Relaxed structures: R-3c NdAlO3(0001) on P63mc BeO(0001)A

2 cells of NdAlO3(0001) on 8 of BeO(0001)A, with [2-1-10] along [11-20]; the film is strained by +1.1% and +1.1% in the plane and −0.4% along its normal. The learned potential PET-MAD placed the film on the substrate, for up to three pairs of terminations. DFT then relaxed up to 6 Å on each side of the interface, with the rest of the substrate held and the rest of the film rigid, and the same atoms of each slab alone.

The interface (18 Al, 72 Be, 18 Nd and 126 O atoms), relaxed in r2SCAN+rVV10:
234
Lattice="5.3774 0 0 0 9.3139 0 0 0 53.76" pbc="T T F"
O 1.344 0.777 7.266
O 2.69 3.108 7.266
O 5.375 3.108 7.266
O 4.032 5.434 7.266
O 0.001 7.765 7.266
O 2.686 7.765 7.266
Be 4.032 3.884 7.67
Be 1.343 8.541 7.67
Be 0.241 1.694 7.786
Be 2.448 1.693 7.784
Be 1.343 3.609 7.782
Be 2.929 6.351 7.786
Be 5.137 6.35 7.784
Be 4.032 8.266 7.782
O 2.703 1.545 9.362
O 5.363 1.545 9.363
O 1.344 3.898 9.361
O 4.032 3.882 9.412
O 0.014 6.202 9.362
O 2.674 6.202 9.363
O 1.344 8.539 9.412
O 4.033 8.555 9.361
Be 1.344 0.745 9.92
Be 4.033 0.777 9.917
Be 2.716 3.122 9.92
Be 5.35 3.122 9.92
Be 1.345 5.434 9.917
Be 4.033 5.402 9.92
Be 0.028 7.779 9.92
Be 2.661 7.779 9.92
O 1.344 0.776 11.555
O 4.033 0.776 11.555
O 0 3.105 11.555
O 2.689 3.105 11.555
O 1.344 5.433 11.555
O 4.033 5.433 11.555
O 0 7.762 11.555
O 2.689 7.762 11.555
Be 0 1.552 12.088
Be 2.689 1.552 12.088
Be 1.344 3.881 12.088
Be 4.033 3.881 12.088
Be 0 6.209 12.088
Be 2.689 6.209 12.088
Be 1.344 8.538 12.088
Be 4.033 8.538 12.088
O 0 1.552 13.738
O 2.689 1.552 13.738
O 1.344 3.881 13.738
O 4.033 3.881 13.738
O 0 6.209 13.738
O 2.689 6.209 13.738
O 1.344 8.538 13.738
O 4.033 8.538 13.738
Be 1.344 0.776 14.271
Be 4.033 0.776 14.271
Be 0 3.105 14.271
Be 2.689 3.105 14.271
Be 1.344 5.433 14.271
Be 4.033 5.433 14.271
Be 0 7.762 14.271
Be 2.689 7.762 14.271
O 1.344 0.776 15.921
O 4.033 0.776 15.921
O 0 3.105 15.921
O 2.689 3.105 15.921
O 1.344 5.433 15.921
O 4.033 5.433 15.921
O 0 7.762 15.921
O 2.689 7.762 15.921
Be 0 1.552 16.454
Be 2.689 1.552 16.454
Be 1.344 3.881 16.454
Be 4.033 3.881 16.454
Be 0 6.209 16.454
Be 2.689 6.209 16.454
Be 1.344 8.538 16.454
Be 4.033 8.538 16.454
O 0 1.552 18.104
O 2.689 1.552 18.104
O 1.344 3.881 18.104
O 4.033 3.881 18.104
O 0 6.209 18.104
O 2.689 6.209 18.104
O 1.344 8.538 18.104
O 4.033 8.538 18.104
Be 1.344 0.776 18.637
Be 4.033 0.776 18.637
Be 0 3.105 18.637
Be 2.689 3.105 18.637
Be 1.344 5.433 18.637
Be 4.033 5.433 18.637
Be 0 7.762 18.637
Be 2.689 7.762 18.637
O 1.344 0.776 20.287
O 4.033 0.776 20.287
O 0 3.105 20.287
O 2.689 3.105 20.287
O 1.344 5.433 20.287
O 4.033 5.433 20.287
O 0 7.762 20.287
O 2.689 7.762 20.287
Be 0 1.552 20.82
Be 2.689 1.552 20.82
Be 1.344 3.881 20.82
Be 4.033 3.881 20.82
Be 0 6.209 20.82
Be 2.689 6.209 20.82
Be 1.344 8.538 20.82
Be 4.033 8.538 20.82
O 5.371 1.57 22.45
O 2.694 6.21 22.441
O 5.367 6.197 22.443
O 4.044 8.54 22.443
O 2.695 1.569 22.459
O 1.349 3.876 22.474
O 4.026 3.879 22.471
O 1.349 8.541 22.539
Be 1.341 0.877 23
Be 2.698 3.095 23.014
Be 5.366 3.102 22.996
Be 4.021 5.44 23.026
Be 1.346 5.457 23.009
Be 2.772 7.725 22.996
Be 5.314 7.708 22.998
Be 4.037 0.783 23.063
Be 1.355 8.54 24.417
O 1.333 0.78 24.613
O 4.04 0.791 24.649
O 1.35 5.426 24.608
O 3.997 5.435 24.64
O 0.03 7.731 24.617
O 2.71 7.785 24.618
O 2.689 3.127 24.722
O 5.369 3.148 24.654
Be 1.335 3.911 24.93
Be 4.036 3.924 25.022
Be 5.365 6.123 25.342
Be 2.664 6.236 25.34
Be 4.099 8.561 25.32
Be 2.7 1.492 25.366
Be 5.343 1.566 25.367
O 5.357 5.84 26.814
O 2.485 6.344 26.838
O 4.266 8.523 26.832
O 2.612 1.323 26.864
O 0.003 1.628 26.862
Nd 1.341 8.596 27.169
Al 4.068 0.808 27.885
Al 1.304 5.476 27.989
Nd 4.004 6.796 28.771
O 2.729 4.735 28.889
O 0.151 0.148 28.989
Nd 1.376 2.3 28.982
O 0.199 4.374 28.971
O 1.066 6.966 28.987
O 2.812 8.978 28.957
O 3.784 2.158 29.098
Al 4.038 3.796 29.947
Al 1.344 8.472 30.125
O 4.252 5.393 31.02
O 1.595 0.738 31.091
Nd 4.046 0.721 31.111
O 5.274 2.864 31.113
O 2.586 3.272 31.118
Nd 1.332 5.333 31.139
O 2.541 7.49 31.132
O 5.269 7.935 31.143
Al 4.025 6.917 32.141
Al 1.346 2.261 32.173
O 0.05 1.322 33.241
O 2.781 1.636 33.243
O 1.185 3.772 33.248
Nd 4.023 3.793 33.244
O 2.739 5.979 33.241
O 0.092 6.293 33.243
O 3.874 8.429 33.248
Nd 1.335 8.45 33.244
Al 4.029 0.693 34.313
Al 1.34 5.35 34.313
O 2.629 0.066 35.385
Nd 1.341 2.251 35.38
O 4.185 2.272 35.378
O 2.589 4.407 35.379
O 5.318 4.723 35.385
O 1.496 6.929 35.378
Nd 4.03 6.908 35.38
O 5.277 9.064 35.379
Al 4.028 3.799 36.449
Al 1.339 8.456 36.449
O 1.185 0.667 37.521
Nd 4.023 0.689 37.517
O 2.739 2.874 37.514
O 0.092 3.189 37.516
Nd 1.335 5.346 37.517
O 3.874 5.324 37.521
O 0.05 7.531 37.514
O 2.781 7.846 37.516
Al 1.34 2.246 38.586
Al 4.029 6.903 38.586
O 2.589 1.303 39.652
O 5.318 1.618 39.658
O 1.496 3.825 39.651
Nd 4.03 3.804 39.653
O 5.277 5.96 39.652
O 2.629 6.275 39.658
Nd 1.341 8.461 39.653
O 4.185 8.482 39.651
Al 1.365 5.351 40.748
Al 4.031 0.699 40.758
O 0.063 0.008 41.839
Nd 1.326 2.186 41.821
O 3.901 2.251 41.78
O 2.855 4.78 41.763
Nd 4.034 6.96 41.773
O 0.159 4.414 41.865
O 1.176 6.899 41.869
O 2.752 9.115 41.882
Al 4.06 3.784 42.858
Al 1.319 8.471 43.062
O 2.55 3.248 43.776
Nd 1.353 5.313 43.935
Nd 4.005 0.729 44.035
O 1.425 0.774 44.024
O 5.229 2.818 44.03
O 4.229 5.301 43.979
O 2.604 7.5 44.048
O 5.258 7.805 44.114
Al 4.005 6.846 44.901
Al 1.582 2.345 45.003
O 3.095 1.785 45.88
O 1.13 3.785 46.011
Nd 4.163 3.902 46.166
O 3.905 6.13 46.437

The strained slab of R-3c NdAlO3(0001) alone (18 Al, 18 Nd and 54 O atoms), relaxed in r2SCAN+rVV10:
90
Lattice="5.3774 0 0 0 9.3139 0 0 0 33.6" pbc="T T F"
O 1.643 6.225 6.909
Nd 1.179 8.403 7.204
O 2.276 1.147 7.438
O 4.263 8.454 7.35
Al 3.778 0.607 8.305
Al 1.398 5.451 8.394
O 0.195 4.393 9.166
O 0.155 0.217 9.29
Nd 1.388 2.232 9.298
O 3.869 2.185 9.304
O 2.812 4.866 9.289
O 1.032 6.968 9.334
Nd 4.008 6.981 9.382
O 2.835 8.986 9.531
Al 4.071 3.815 10.225
Al 1.302 8.493 10.434
O 5.283 2.908 11.438
O 2.599 3.216 11.396
O 4.289 5.375 11.408
O 5.178 7.939 11.418
O 1.543 0.708 11.502
Nd 4.046 0.793 11.455
Nd 1.343 5.311 11.5
O 2.479 7.439 11.506
Al 1.347 2.266 12.514
Al 4.016 6.928 12.519
O 0.064 1.348 13.589
O 2.795 1.662 13.591
O 1.199 3.797 13.596
Nd 4.037 3.819 13.592
O 2.752 6.005 13.589
O 0.106 6.319 13.591
Nd 1.348 8.476 13.592
O 3.887 8.454 13.596
Al 4.042 0.719 14.661
Al 1.353 5.376 14.661
O 2.643 0.092 15.733
Nd 1.355 2.277 15.728
O 4.198 2.298 15.726
O 2.602 4.433 15.727
O 5.331 4.749 15.733
Nd 4.043 6.934 15.728
O 1.51 6.955 15.726
O 5.291 9.09 15.727
Al 4.042 3.825 16.798
Al 1.353 8.482 16.798
O 1.199 0.693 17.869
Nd 4.037 0.714 17.865
O 2.752 2.9 17.862
O 0.106 3.215 17.865
O 3.887 5.35 17.869
Nd 1.348 5.371 17.865
O 0.064 7.557 17.862
O 2.795 7.871 17.865
Al 1.353 2.271 18.934
Al 4.042 6.928 18.934
O 2.602 1.328 20
O 5.331 1.644 20.006
Nd 4.043 3.83 20.001
O 1.51 3.85 19.999
O 5.291 5.985 20
O 2.643 6.301 20.006
Nd 1.355 8.486 20.001
O 4.198 8.507 19.999
Al 4.045 0.725 21.107
Al 1.378 5.377 21.096
O 3.915 2.277 22.129
O 2.869 4.806 22.112
Nd 4.048 6.986 22.121
O 0.077 0.034 22.188
Nd 1.34 2.211 22.169
O 0.173 4.44 22.213
O 1.189 6.925 22.218
O 2.765 9.141 22.23
Al 4.074 3.81 23.206
Al 1.332 8.497 23.411
O 2.564 3.274 24.125
Nd 1.367 5.339 24.283
O 4.243 5.327 24.328
O 1.438 0.8 24.372
Nd 4.019 0.755 24.384
O 5.243 2.844 24.378
O 2.618 7.526 24.397
O 5.272 7.831 24.462
Al 4.018 6.872 25.249
Al 1.596 2.371 25.351
O 3.109 1.811 26.229
O 1.143 3.811 26.359
Nd 4.177 3.928 26.515
O 3.919 6.156 26.786

The interface (18 Al, 72 Be, 18 Nd and 126 O atoms), relaxed in r2SCAN+rVV10:
234
Lattice="5.3774 0 0 0 9.3139 0 0 0 53.76" pbc="T T F"
Be 4.034 2.332 6.985
Be 1.345 6.989 6.985
O 4.033 0.873 7.551
O 2.77 3.061 7.551
O 5.297 3.062 7.551
O 1.344 5.53 7.551
O 0.081 7.718 7.551
O 2.608 7.719 7.551
O 1.344 0.78 7.707
O 4.033 5.437 7.707
Be 1.344 3.884 7.941
Be 4.033 8.541 7.941
Be 0.093 1.503 8.204
Be 2.596 1.503 8.202
Be 4.033 3.991 8.202
Be 2.781 6.16 8.204
Be 5.285 6.16 8.202
Be 1.344 8.648 8.202
O 1.343 3.883 9.691
O 4.032 8.54 9.691
O 2.688 1.554 9.815
O 5.376 1.554 9.816
O 4.032 3.882 9.814
O 2.687 6.211 9.816
O 5.376 6.211 9.815
O 1.343 8.539 9.814
Be 1.344 0.777 10.348
Be 4.032 0.769 10.313
Be 0.006 3.111 10.314
Be 2.68 3.111 10.314
Be 1.343 5.426 10.313
Be 4.032 5.434 10.348
Be 2.695 7.768 10.314
Be 5.369 7.768 10.314
O 1.344 0.776 11.964
O 4.033 0.776 11.964
O 0 3.105 11.964
O 2.689 3.105 11.964
O 1.344 5.433 11.964
O 4.033 5.433 11.964
O 0 7.762 11.964
O 2.689 7.762 11.964
Be 0 1.552 12.497
Be 2.689 1.552 12.497
Be 1.344 3.881 12.497
Be 4.033 3.881 12.497
Be 0 6.209 12.497
Be 2.689 6.209 12.497
Be 1.344 8.538 12.497
Be 4.033 8.538 12.497
O 0 1.552 14.147
O 2.689 1.552 14.147
O 1.344 3.881 14.147
O 4.033 3.881 14.147
O 0 6.209 14.147
O 2.689 6.209 14.147
O 1.344 8.538 14.147
O 4.033 8.538 14.147
Be 1.344 0.776 14.68
Be 4.033 0.776 14.68
Be 0 3.105 14.68
Be 2.689 3.105 14.68
Be 1.344 5.433 14.68
Be 4.033 5.433 14.68
Be 0 7.762 14.68
Be 2.689 7.762 14.68
O 1.344 0.776 16.33
O 4.033 0.776 16.33
O 0 3.105 16.33
O 2.689 3.105 16.33
O 1.344 5.433 16.33
O 4.033 5.433 16.33
O 0 7.762 16.33
O 2.689 7.762 16.33
Be 0 1.552 16.863
Be 2.689 1.552 16.863
Be 1.344 3.881 16.863
Be 4.033 3.881 16.863
Be 0 6.209 16.863
Be 2.689 6.209 16.863
Be 1.344 8.538 16.863
Be 4.033 8.538 16.863
O 0 1.552 18.513
O 2.689 1.552 18.513
O 1.344 3.881 18.513
O 4.033 3.881 18.513
O 0 6.209 18.513
O 2.689 6.209 18.513
O 1.344 8.538 18.513
O 4.033 8.538 18.513
Be 1.344 0.776 19.047
Be 4.033 0.776 19.047
Be 0 3.105 19.047
Be 2.689 3.105 19.047
Be 1.344 5.433 19.047
Be 4.033 5.433 19.047
Be 0 7.762 19.047
Be 2.689 7.762 19.047
O 1.344 0.776 20.697
O 4.033 0.776 20.697
O 0 3.105 20.697
O 2.689 3.105 20.697
O 1.344 5.433 20.697
O 4.033 5.433 20.697
O 0 7.762 20.697
O 2.689 7.762 20.697
Be 0 1.552 21.23
Be 2.689 1.552 21.23
Be 1.344 3.881 21.23
Be 4.033 3.881 21.23
Be 0 6.209 21.23
Be 2.689 6.209 21.23
Be 1.344 8.538 21.23
Be 4.033 8.538 21.23
O 0.003 1.555 22.882
O 2.685 1.561 22.854
O 1.36 3.882 22.872
O 4.043 3.878 22.872
O 2.688 6.197 22.862
O 5.37 6.203 22.896
O 1.343 8.541 22.864
O 4.02 8.537 22.853
Be 1.369 0.782 23.335
Be 3.984 0.742 23.449
Be 0.028 3.137 23.415
Be 1.374 5.407 23.436
Be 4 5.415 23.389
Be 5.337 7.801 23.419
Be 2.695 3.108 23.466
Be 2.723 7.743 23.465
O 1.337 0.759 25.007
O 4.015 0.844 25.031
O 2.622 7.728 25.047
O 0.036 7.753 25.031
Be 5.339 1.51 25.106
O 0.018 3.057 25.053
O 2.773 3.093 25.077
O 4.027 5.439 25.055
O 1.32 5.479 25.075
Be 5.362 6.261 25.112
Be 1.343 8.501 25.171
Be 2.73 1.518 25.573
Be 4.099 3.846 25.56
Be 2.665 6.296 25.625
Nd 1.41 3.891 26.815
O 2.4 1.66 27.164
O 4.318 3.928 27.197
O 2.55 6.025 27.261
Al 3.944 5.37 28.255
Al 1.517 0.859 28.402
O 0.244 9.094 28.973
O 0.23 5.004 29.142
O 1.012 2.357 29.221
Nd 4.026 2.36 29.181
Nd 1.508 6.99 29.245
O 3.916 6.917 29.291
O 2.836 0.22 29.357
O 2.893 4.408 29.36
Al 4.169 8.541 30.179
Al 1.362 3.91 30.272
O 4.415 0.797 31.311
O 5.277 3.396 31.325
O 0.047 7.649 31.313
O 2.576 2.853 31.358
O 1.643 5.452 31.368
Nd 4.126 5.516 31.366
O 2.733 7.948 31.386
Nd 1.439 0.735 31.451
Al 4.111 2.356 32.391
Al 1.444 6.995 32.421
O 2.83 1.422 33.49
O 0.184 1.736 33.492
Nd 1.426 3.893 33.492
O 3.965 3.871 33.497
O 0.142 6.079 33.49
O 2.873 6.393 33.492
O 1.277 8.528 33.497
Nd 4.115 8.55 33.492
Al 1.432 0.793 34.562
Al 4.12 5.45 34.562
O 0.032 0.165 35.633
O 1.588 2.372 35.627
Nd 4.122 2.351 35.629
O 5.369 4.507 35.627
O 2.721 4.822 35.633
Nd 1.433 7.008 35.629
O 4.277 7.029 35.627
O 2.68 9.164 35.627
Al 1.431 3.898 36.698
Al 4.12 8.555 36.698
Nd 1.426 0.788 37.765
O 3.965 0.767 37.77
O 0.142 2.974 37.763
O 2.873 3.288 37.765
O 1.277 5.423 37.77
Nd 4.115 5.445 37.765
O 2.83 7.631 37.763
O 0.184 7.945 37.765
Al 4.12 2.345 38.834
Al 1.432 7.002 38.834
O 5.369 1.402 39.9
O 2.721 1.718 39.906
Nd 1.433 3.903 39.902
O 4.277 3.924 39.9
O 2.68 6.059 39.9
O 0.032 6.375 39.906
O 1.588 8.581 39.9
Nd 4.122 8.56 39.902
Al 1.456 0.794 40.997
Al 4.123 5.455 41.007
O 2.947 0.223 42.012
Nd 4.126 2.402 42.022
O 3.993 7.008 42.029
O 1.267 2.342 42.118
O 2.843 4.558 42.131
O 0.155 4.764 42.088
Nd 1.418 6.942 42.069
O 0.251 9.171 42.114
Al 4.152 8.54 43.106
Al 1.41 3.914 43.311
O 2.642 8.005 44.025
O 4.321 0.744 44.228
Nd 1.445 0.756 44.183
O 2.696 2.943 44.297
O 1.516 5.531 44.273
Nd 4.097 5.486 44.284
O 5.321 7.575 44.278
O 5.35 3.248 44.362
Al 4.096 2.289 45.149
Al 1.674 7.102 45.251
O 3.187 6.541 46.129
O 1.221 8.541 46.26
Nd 4.255 8.659 46.415
O 3.997 1.573 46.686
